Relaxed structures from a DFT study of the etch step (*Ge)2(*GeH)Si(OH) + H2O(g) → (*Ge)(*GeH)Si(OH)2 + *GeH (H2O breaking the Si-Ge back bond) on Si0.5Ge0.5(100)-(2×1), with one H on each dimer atom

They can include metastable forms, forms that only their symmetry keeps from distorting, and reference structures, such as a clean host or a free molecule. Many lattices were held, and may come from another functional. Learned potentials proposed many of the starting structures, and made any amorphous part.

A slab (28 Ge, 26 H, 2 O and 28 Si atoms), relaxed in r2SCAN+rVV10 with the first 32 atoms held:
84
Lattice="11.0667 0 0 0 11.0667 0 0 0 25" pbc="T T F"
H 3.598 0.842 6.015
H 9.121 0.841 6.005
H 4.704 1.916 6.021
H 10.257 1.954 6.036
H 0.807 3.582 6.037
H 6.372 3.599 6.016
H 1.93 4.685 6.029
H 7.483 4.721 6.046
H 9.133 6.326 6.044
H 3.584 6.371 6
H 4.724 7.489 6.036
H 10.237 7.505 6.044
H 0.831 9.102 6.049
H 6.342 9.119 6.042
H 1.928 10.234 6.016
H 7.467 10.225 6.018
Ge 2.767 0 6.959
Ge 8.3 0 6.959
Si 0 2.767 6.959
Ge 5.533 2.767 6.959
Ge 2.767 5.533 6.959
Si 8.3 5.533 6.959
Si 0 8.3 6.959
Si 5.533 8.3 6.959
Si 1.383 1.383 8.343
Ge 6.917 1.383 8.343
Si 4.15 4.15 8.343
Ge 9.683 4.15 8.343
Si 1.383 6.917 8.343
Si 6.917 6.917 8.343
Ge 4.15 9.683 8.343
Ge 9.683 9.683 8.343
Si 2.722 2.807 9.673
Si 0.054 5.511 9.705
Ge 5.54 5.532 9.727
Ge 2.756 8.277 9.745
Si 8.256 8.299 9.691
Si 5.55 11.045 9.718
Ge 11.065 0.046 9.764
Ge 8.334 2.744 9.793
Ge 4.116 1.384 10.988
Ge 9.664 6.894 10.993
Si 1.366 4.124 11.137
Si 6.943 4.169 11.076
Si 1.399 9.702 11.061
Si 9.718 1.401 11.235
Ge 4.169 6.92 11.225
Ge 6.904 9.662 11.177
Ge 5.534 2.777 12.367
Si 8.28 5.549 12.387
Ge 11.046 8.328 12.365
Si 2.767 11.055 12.365
Si 0.037 2.763 12.587
Ge 2.737 5.487 12.611
Ge 8.342 11.06 12.636
Si 5.539 8.3 12.659
Si 1.459 1.288 13.828
Si 4.083 9.776 13.845
Ge 6.828 1.434 13.932
Ge 9.638 4.23 13.877
Si 6.989 6.842 13.88
Ge 1.295 6.985 13.915
Si 9.773 9.611 13.917
Ge 4.235 4.083 13.954
Si 4.994 0.455 15.118
Si 6.064 5.078 15.147
Si 10.538 6.055 15.132
Ge 8.802 7.795 15.145
Ge 2.255 8.883 15.123
Si 0.497 10.599 15.072
Ge 3.26 2.182 15.151
Ge 7.769 3.313 15.175
H 5.345 0.039 16.508
H 5.679 5.468 16.531
H 0.159 11.003 16.469
H 2.827 2.523 16.596
H 8.177 2.91 16.613
H 8.4 8.193 16.578
H 2.649 8.533 16.58
O 10.932 5.55 16.682
H 0.497 6.108 17.148
H 9.239 5.46 17.6
O 8.29 5.614 17.735
H 7.957 4.79 18.102

A slab (28 Ge, 26 H, 2 O and 28 Si atoms), relaxed in r2SCAN+rVV10 with the first 32 atoms held:
84
Lattice="11.0667 0 0 0 11.0667 0 0 0 25" pbc="T T F"
H 3.598 0.842 6.015
H 9.121 0.841 6.005
H 4.704 1.916 6.021
H 10.257 1.954 6.036
H 0.807 3.582 6.037
H 6.372 3.599 6.016
H 1.93 4.685 6.029
H 7.483 4.721 6.046
H 9.133 6.326 6.044
H 3.584 6.371 6
H 4.724 7.489 6.036
H 10.237 7.505 6.044
H 0.831 9.102 6.049
H 6.342 9.119 6.042
H 1.928 10.234 6.016
H 7.467 10.225 6.018
Ge 2.767 0 6.959
Ge 8.3 0 6.959
Si 0 2.767 6.959
Ge 5.533 2.767 6.959
Ge 2.767 5.533 6.959
Si 8.3 5.533 6.959
Si 0 8.3 6.959
Si 5.533 8.3 6.959
Si 1.383 1.383 8.343
Ge 6.917 1.383 8.343
Si 4.15 4.15 8.343
Ge 9.683 4.15 8.343
Si 1.383 6.917 8.343
Si 6.917 6.917 8.343
Ge 4.15 9.683 8.343
Ge 9.683 9.683 8.343
Si 2.724 2.823 9.673
Si 0.058 5.516 9.706
Ge 5.51 5.545 9.732
Si 8.266 8.302 9.691
Si 5.552 11.047 9.716
Ge 0.012 0.011 9.757
Ge 8.325 2.75 9.785
Ge 2.749 8.278 9.758
Ge 4.122 1.4 10.975
Ge 9.687 6.912 10.999
Si 1.371 4.14 11.147
Si 6.922 4.181 11.057
Si 1.387 9.672 11.106
Si 9.714 1.367 11.18
Ge 6.91 9.664 11.172
Ge 4.129 6.918 11.27
Si 8.28 5.559 12.34
Si 2.783 11.065 12.343
Ge 5.53 2.797 12.371
Si 0.042 2.706 12.502
Ge 11.044 8.294 12.464
Ge 8.338 0.018 12.625
Ge 2.674 5.511 12.715
Si 5.556 8.299 12.652
Ge 9.607 4.136 13.71
Si 1.484 1.31 13.799
Si 4.14 9.828 13.806
Ge 6.853 1.481 13.937
Si 7.028 6.847 13.862
Si 9.764 9.667 13.936
Ge 4.243 4.101 13.978
Ge 1.248 7.014 14.136
H 10.568 5.125 14.392
Si 5.028 0.486 15.109
Si 6.106 5.09 15.136
Ge 2.345 8.97 15.108
Si 0.531 10.642 15.055
Ge 3.274 2.191 15.154
Ge 7.831 3.346 15.177
Ge 8.692 7.949 15.216
Si 10.685 6.765 15.975
H 5.368 0.043 16.493
H 5.772 5.502 16.531
H 8.021 8.524 16.489
H 0.204 11.052 16.458
H 2.819 2.505 16.596
H 8.272 2.974 16.606
H 2.768 8.727 16.578
O 10.453 5.307 16.708
H 0.425 8.563 17.146
O 0.152 7.649 17.268
H 10.64 5.348 17.653

A slab (28 Ge, 26 H, 2 O and 28 Si atoms), relaxed in r2SCAN+rVV10 with the first 32 atoms held:
84
Lattice="11.0667 0 0 0 11.0667 0 0 0 25" pbc="T T F"
H 3.598 0.842 6.015
H 9.121 0.841 6.005
H 4.704 1.916 6.021
H 10.257 1.954 6.036
H 0.807 3.582 6.037
H 6.372 3.599 6.016
H 1.93 4.685 6.029
H 7.483 4.721 6.046
H 9.133 6.326 6.044
H 3.584 6.371 6
H 4.724 7.489 6.036
H 10.237 7.505 6.044
H 0.831 9.102 6.049
H 6.342 9.119 6.042
H 1.928 10.234 6.016
H 7.467 10.225 6.018
Ge 2.767 0 6.959
Ge 8.3 0 6.959
Si 0 2.767 6.959
Ge 5.533 2.767 6.959
Ge 2.767 5.533 6.959
Si 8.3 5.533 6.959
Si 0 8.3 6.959
Si 5.533 8.3 6.959
Si 1.383 1.383 8.343
Ge 6.917 1.383 8.343
Si 4.15 4.15 8.343
Ge 9.683 4.15 8.343
Si 1.383 6.917 8.343
Si 6.917 6.917 8.343
Ge 4.15 9.683 8.343
Ge 9.683 9.683 8.343
Si 2.722 2.809 9.674
Si 0.054 5.512 9.705
Ge 5.534 5.534 9.727
Ge 2.752 8.28 9.746
Si 8.257 8.3 9.691
Si 5.549 11.047 9.718
Ge 0 0.043 9.767
Ge 8.333 2.743 9.792
Ge 4.114 1.385 10.99
Ge 9.666 6.897 10.993
Si 1.367 4.128 11.139
Si 6.941 4.171 11.07
Si 1.392 9.695 11.071
Si 9.718 1.4 11.234
Ge 4.161 6.921 11.227
Ge 6.905 9.665 11.176
Ge 5.535 2.78 12.368
Si 8.283 5.545 12.376
Ge 11.05 8.314 12.387
Si 2.768 11.051 12.364
Si 0.032 2.768 12.583
Ge 2.719 5.504 12.624
Ge 8.343 11.061 12.64
Si 5.537 8.303 12.652
Si 1.452 1.286 13.821
Si 4.08 9.771 13.845
Ge 6.83 1.438 13.937
Ge 9.647 4.246 13.87
Si 6.994 6.846 13.859
Si 9.77 9.609 13.928
Ge 4.231 4.093 13.951
Ge 1.274 6.971 13.967
Si 5.002 0.444 15.116
Ge 3.274 2.173 15.13
Si 6.069 5.088 15.129
Ge 8.796 7.788 15.15
Ge 2.266 8.873 15.141
Si 0.507 10.589 15.071
Ge 7.777 3.326 15.163
Si 10.518 6.041 15.207
H 5.342 0.044 16.512
H 5.723 5.489 16.524
H 0.165 11.016 16.465
H 2.858 2.5 16.593
H 8.175 2.969 16.62
H 8.35 8.172 16.578
H 2.668 8.558 16.598
O 10.828 5.634 16.758
H 10.461 2.366 16.862
H 0.924 2.544 16.865
H 10.971 4.68 16.941
O 0.097 2.968 17.129

A slab (28 Ge, 26 H, 2 O and 28 Si atoms), relaxed in r2SCAN+rVV10 with the first 32 atoms held:
84
Lattice="11.0667 0 0 0 11.0667 0 0 0 25" pbc="T T F"
H 3.598 0.842 6.015
H 9.121 0.841 6.005
H 4.704 1.916 6.021
H 10.257 1.954 6.036
H 0.807 3.582 6.037
H 6.372 3.599 6.016
H 1.93 4.685 6.029
H 7.483 4.721 6.046
H 9.133 6.326 6.044
H 3.584 6.371 6
H 4.724 7.489 6.036
H 10.237 7.505 6.044
H 0.831 9.102 6.049
H 6.342 9.119 6.042
H 1.928 10.234 6.016
H 7.467 10.225 6.018
Ge 2.767 0 6.959
Ge 8.3 0 6.959
Si 0 2.767 6.959
Ge 5.533 2.767 6.959
Ge 2.767 5.533 6.959
Si 8.3 5.533 6.959
Si 0 8.3 6.959
Si 5.533 8.3 6.959
Si 1.383 1.383 8.343
Ge 6.917 1.383 8.343
Si 4.15 4.15 8.343
Ge 9.683 4.15 8.343
Si 1.383 6.917 8.343
Si 6.917 6.917 8.343
Ge 4.15 9.683 8.343
Ge 9.683 9.683 8.343
Si 2.722 2.807 9.674
Si 0.055 5.509 9.705
Ge 5.538 5.532 9.725
Ge 2.752 8.281 9.747
Si 8.256 8.301 9.689
Si 5.547 11.048 9.72
Ge 0 0.044 9.765
Ge 8.336 2.741 9.793
Ge 4.109 1.383 10.994
Ge 9.664 6.896 10.988
Si 1.363 4.119 11.139
Si 6.94 4.167 11.07
Si 1.398 9.706 11.07
Si 9.723 1.402 11.238
Ge 4.165 6.919 11.224
Ge 6.906 9.668 11.174
Si 2.753 0.001 12.381
Ge 5.532 2.779 12.368
Si 8.281 5.546 12.373
Ge 11.045 8.324 12.369
Si 0.04 2.758 12.599
Ge 2.732 5.485 12.612
Si 5.533 8.31 12.649
Ge 8.344 11.063 12.639
Si 4.082 9.781 13.842
Si 1.45 1.293 13.867
Ge 6.827 1.436 13.935
Ge 9.636 4.23 13.866
Si 6.982 6.845 13.851
Ge 1.293 6.98 13.922
Si 9.779 9.616 13.923
Ge 4.218 4.071 13.958
Si 4.997 0.455 15.12
Si 6.052 5.09 15.118
Si 10.525 6.051 15.123
Ge 8.791 7.792 15.127
Ge 2.263 8.874 15.123
Si 0.503 10.587 15.093
Ge 3.26 2.176 15.178
Ge 7.761 3.334 15.161
H 5.362 0.031 16.504
O 0.075 2.68 16.491
H 5.714 5.498 16.514
H 0.156 10.947 16.497
H 2.876 2.527 16.627
H 8.147 2.989 16.624
H 8.381 8.147 16.576
H 2.662 8.517 16.577
H 0.041 3.63 16.692
O 10.889 5.501 16.665
H 10.278 2.352 16.762
H 0.251 6.124 17.26

A slab (28 Ge, 26 H, 2 O and 28 Si atoms), relaxed in r2SCAN+rVV10 with the first 32 atoms held:
84
Lattice="11.0667 0 0 0 11.0667 0 0 0 25" pbc="T T F"
H 3.598 0.842 6.015
H 9.121 0.841 6.005
H 4.704 1.916 6.021
H 10.257 1.954 6.036
H 0.807 3.582 6.037
H 6.372 3.599 6.016
H 1.93 4.685 6.029
H 7.483 4.721 6.046
H 9.133 6.326 6.044
H 3.584 6.371 6
H 4.724 7.489 6.036
H 10.237 7.505 6.044
H 0.831 9.102 6.049
H 6.342 9.119 6.042
H 1.928 10.234 6.016
H 7.467 10.225 6.018
Ge 2.767 0 6.959
Ge 8.3 0 6.959
Si 0 2.767 6.959
Ge 5.533 2.767 6.959
Ge 2.767 5.533 6.959
Si 8.3 5.533 6.959
Si 0 8.3 6.959
Si 5.533 8.3 6.959
Si 1.383 1.383 8.343
Ge 6.917 1.383 8.343
Si 4.15 4.15 8.343
Ge 9.683 4.15 8.343
Si 1.383 6.917 8.343
Si 6.917 6.917 8.343
Ge 4.15 9.683 8.343
Ge 9.683 9.683 8.343
Si 2.723 2.808 9.676
Si 0.054 5.512 9.706
Ge 5.535 5.534 9.729
Ge 2.752 8.28 9.746
Si 8.255 8.302 9.691
Si 5.548 11.048 9.719
Ge -0.001 0.044 9.765
Ge 8.332 2.743 9.792
Ge 4.117 1.387 10.995
Ge 9.666 6.899 10.992
Si 1.369 4.129 11.139
Si 6.937 4.166 11.072
Si 1.394 9.699 11.068
Si 9.716 1.399 11.233
Ge 4.156 6.917 11.228
Ge 6.902 9.665 11.177
Ge 5.531 2.785 12.38
Si 8.278 5.549 12.371
Ge 11.054 8.318 12.381
Si 2.766 11.054 12.367
Si 0.037 2.763 12.579
Ge 2.725 5.493 12.632
Ge 8.34 11.062 12.641
Si 5.527 8.306 12.65
Si 1.451 1.286 13.826
Ge 6.828 1.438 13.942
Ge 9.639 4.235 13.857
Si 6.979 6.844 13.853
Si 9.779 9.616 13.922
Si 4.074 9.773 13.85
Ge 4.222 4.087 13.971
Ge 1.301 6.99 13.957
Si 4.996 0.448 15.121
Ge 3.259 2.17 15.148
Si 6.064 5.088 15.133
Si 10.527 6.057 15.13
Ge 8.787 7.791 15.125
Si 0.503 10.599 15.082
Ge 7.774 3.33 15.167
Ge 2.263 8.884 15.157
H 5.343 0.038 16.514
H 5.742 5.492 16.531
H 0.152 11.023 16.47
H 2.828 2.497 16.603
H 8.194 2.993 16.621
H 8.374 8.145 16.573
H 2.661 8.559 16.61
O 2.788 5.606 16.654
O 11.009 5.648 16.681
H 1.836 5.571 16.841
H 3.108 4.727 16.886
H 10.34 5.287 17.271

A slab (28 Ge, 26 H, 2 O and 28 Si atoms), relaxed in r2SCAN+rVV10 with the first 32 atoms held:
84
Lattice="11.0667 0 0 0 11.0667 0 0 0 25" pbc="T T F"
H 3.598 0.842 6.015
H 9.121 0.841 6.005
H 4.704 1.916 6.021
H 10.257 1.954 6.036
H 0.807 3.582 6.037
H 6.372 3.599 6.016
H 1.93 4.685 6.029
H 7.483 4.721 6.046
H 9.133 6.326 6.044
H 3.584 6.371 6
H 4.724 7.489 6.036
H 10.237 7.505 6.044
H 0.831 9.102 6.049
H 6.342 9.119 6.042
H 1.928 10.234 6.016
H 7.467 10.225 6.018
Ge 2.767 0 6.959
Ge 8.3 0 6.959
Si 0 2.767 6.959
Ge 5.533 2.767 6.959
Ge 2.767 5.533 6.959
Si 8.3 5.533 6.959
Si 0 8.3 6.959
Si 5.533 8.3 6.959
Si 1.383 1.383 8.343
Ge 6.917 1.383 8.343
Si 4.15 4.15 8.343
Ge 9.683 4.15 8.343
Si 1.383 6.917 8.343
Si 6.917 6.917 8.343
Ge 4.15 9.683 8.343
Ge 9.683 9.683 8.343
Si 2.721 2.808 9.673
Si 0.052 5.512 9.705
Ge 5.538 5.533 9.731
Ge 2.755 8.279 9.745
Si 8.256 8.299 9.69
Si 5.549 11.045 9.717
Ge 11.064 0.046 9.766
Ge 8.332 2.745 9.792
Ge 4.115 1.385 10.986
Ge 9.662 6.894 10.994
Si 1.363 4.125 11.136
Si 6.943 4.169 11.077
Si 1.397 9.7 11.064
Si 9.715 1.402 11.235
Ge 4.164 6.922 11.229
Ge 6.905 9.663 11.175
Ge 5.536 2.773 12.367
Si 8.281 5.547 12.389
Ge 11.049 8.321 12.371
Si 2.767 11.056 12.363
Si 0.032 2.766 12.587
Ge 2.729 5.489 12.614
Ge 8.341 11.058 12.638
Si 5.539 8.304 12.658
Si 1.455 1.288 13.824
Si 4.081 9.778 13.844
Ge 6.827 1.434 13.936
Ge 4.236 4.085 13.949
Ge 9.643 4.239 13.884
Si 6.988 6.844 13.879
Ge 1.294 6.981 13.937
Si 9.777 9.61 13.919
Si 4.992 0.454 15.119
Ge 3.259 2.183 15.144
Si 6.061 5.082 15.147
Ge 2.262 8.883 15.13
Si 0.502 10.598 15.074
Ge 7.769 3.319 15.175
Si 10.527 6.074 15.157
Ge 8.791 7.802 15.151
H 5.338 0.041 16.511
H 5.661 5.473 16.527
H 0.16 11.01 16.468
H 2.823 2.527 16.59
H 8.173 2.926 16.617
H 8.392 8.199 16.584
H 2.665 8.543 16.584
O 10.867 5.716 16.757
H 0.626 5.254 16.935
H 9.189 5.6 17.706
O 8.227 5.687 17.791
H 7.932 4.834 18.124

A slab (28 Ge, 26 H, 2 O and 28 Si atoms), relaxed in r2SCAN+rVV10 with the first 32 atoms held:
84
Lattice="11.0667 0 0 0 11.0667 0 0 0 25" pbc="T T F"
H 3.598 0.842 6.015
H 9.121 0.841 6.005
H 4.704 1.916 6.021
H 10.257 1.954 6.036
H 0.807 3.582 6.037
H 6.372 3.599 6.016
H 1.93 4.685 6.029
H 7.483 4.721 6.046
H 9.133 6.326 6.044
H 3.584 6.371 6
H 4.724 7.489 6.036
H 10.237 7.505 6.044
H 0.831 9.102 6.049
H 6.342 9.119 6.042
H 1.928 10.234 6.016
H 7.467 10.225 6.018
Ge 2.767 0 6.959
Ge 8.3 0 6.959
Si 0 2.767 6.959
Ge 5.533 2.767 6.959
Ge 2.767 5.533 6.959
Si 8.3 5.533 6.959
Si 0 8.3 6.959
Si 5.533 8.3 6.959
Si 1.383 1.383 8.343
Ge 6.917 1.383 8.343
Si 4.15 4.15 8.343
Ge 9.683 4.15 8.343
Si 1.383 6.917 8.343
Si 6.917 6.917 8.343
Ge 4.15 9.683 8.343
Ge 9.683 9.683 8.343
Si 2.723 2.822 9.674
Si 0.057 5.515 9.706
Ge 5.511 5.544 9.733
Si 8.266 8.302 9.691
Si 5.552 11.047 9.716
Ge 0.012 0.011 9.758
Ge 8.326 2.749 9.785
Ge 2.749 8.277 9.757
Ge 4.12 1.397 10.976
Ge 9.685 6.91 11
Si 1.369 4.139 11.147
Si 6.923 4.178 11.058
Si 1.388 9.672 11.105
Si 9.714 1.368 11.18
Ge 6.91 9.663 11.171
Ge 4.131 6.918 11.268
Si 8.279 5.557 12.341
Si 2.782 11.063 12.346
Ge 5.529 2.794 12.37
Si 0.041 2.706 12.504
Ge 11.046 8.293 12.46
Ge 8.338 0.016 12.624
Ge 2.674 5.51 12.711
Si 5.554 8.3 12.652
Ge 9.603 4.133 13.714
Si 1.481 1.308 13.801
Si 4.135 9.823 13.81
Ge 6.848 1.473 13.936
Si 7.023 6.843 13.86
Si 9.764 9.662 13.933
Ge 4.239 4.097 13.975
Ge 1.252 7.014 14.13
H 10.561 5.12 14.403
Si 5.023 0.482 15.111
Si 6.101 5.087 15.134
Ge 2.345 8.963 15.117
Si 0.531 10.636 15.055
Ge 3.27 2.189 15.156
Ge 7.823 3.341 15.176
Ge 8.688 7.94 15.21
Si 10.692 6.773 15.967
H 5.366 0.042 16.495
H 5.767 5.499 16.529
H 8.023 8.519 16.485
H 0.198 11.043 16.459
H 2.817 2.509 16.598
H 8.265 2.975 16.607
H 2.772 8.721 16.584
O 10.523 5.313 16.713
H 0.252 8.642 17.138
O 0.14 7.693 17.247
H 10.658 5.382 17.665
